Relaxed surfaces of MgB2C2 (Pnnm)

Miller indices refer to the conventional cell with roughly a = 7.2 Å, b = 4.6 Å, c = 2.8 Å. A slab's termination, or an adsorbate's site, needn't be the most stable one. Unless it was free, the lattice is the bulk crystal's, which may come from another functional.

A (100) slab (16 B, 16 C and 8 Mg atoms), relaxed in r2SCAN:
40
Lattice="4.6168 0 0 0 5.5311 0 0 0 28.7277" pbc="T T F"
Mg 0.017 0 7.39
C 0.993 1.39 8.741
C 0.993 4.141 8.741
B 1.765 0 8.82
B 1.75 2.766 8.772
C 3.301 0 9.143
B 4.065 1.421 9.085
B 4.065 4.11 9.085
C 3.277 2.766 9.207
Mg 2.318 1.392 10.758
Mg 2.318 4.139 10.758
C 1.326 0 12.339
B 0.549 1.383 12.416
C 1.326 2.766 12.362
B 0.549 4.148 12.416
B 2.857 0 12.699
B 2.857 2.766 12.711
C 3.635 1.382 12.774
C 3.635 4.149 12.774
Mg 4.605 0 14.366
Mg 0.012 2.766 14.361
B 1.76 0 16.017
C 0.982 1.383 15.954
B 1.76 2.766 16.028
C 0.982 4.148 15.954
B 4.068 1.382 16.311
B 4.068 4.149 16.311
C 3.291 0 16.366
C 3.291 2.766 16.388
Mg 2.299 1.374 17.97
Mg 2.299 4.157 17.97
C 1.34 0 19.521
B 0.552 1.344 19.643
C 1.315 2.766 19.585
B 0.552 4.187 19.643
B 2.852 2.766 19.908
B 2.866 0 19.956
C 3.624 1.375 19.987
C 3.624 4.156 19.987
Mg 4.6 2.766 21.338

A (100) slab (8 B, 8 C and 4 Mg atoms), relaxed in r2SCAN with the first 10 atoms held:
20
Lattice="2.7656 0 0 0 4.6168 0 0 0 27.139" pbc="T T F"
Mg 1.383 2.308 10.762
B 1.383 0.547 12.419
C 0 1.326 12.351
B 0 2.855 12.707
C 1.383 3.635 12.775
Mg 0 0 14.364
C 1.383 0.982 15.953
B 0 1.761 16.021
B 1.383 4.07 16.309
C 0 3.291 16.377
Mg 0 4.567 7.108
C 1.383 0.957 8.742
B 0 1.731 8.808
C 0 3.264 9.122
B 1.383 4.04 9.063
Mg 1.383 2.325 17.998
C 0 1.343 19.628
B 1.383 0.599 19.701
C 1.383 3.647 19.942
B 0 2.93 19.983
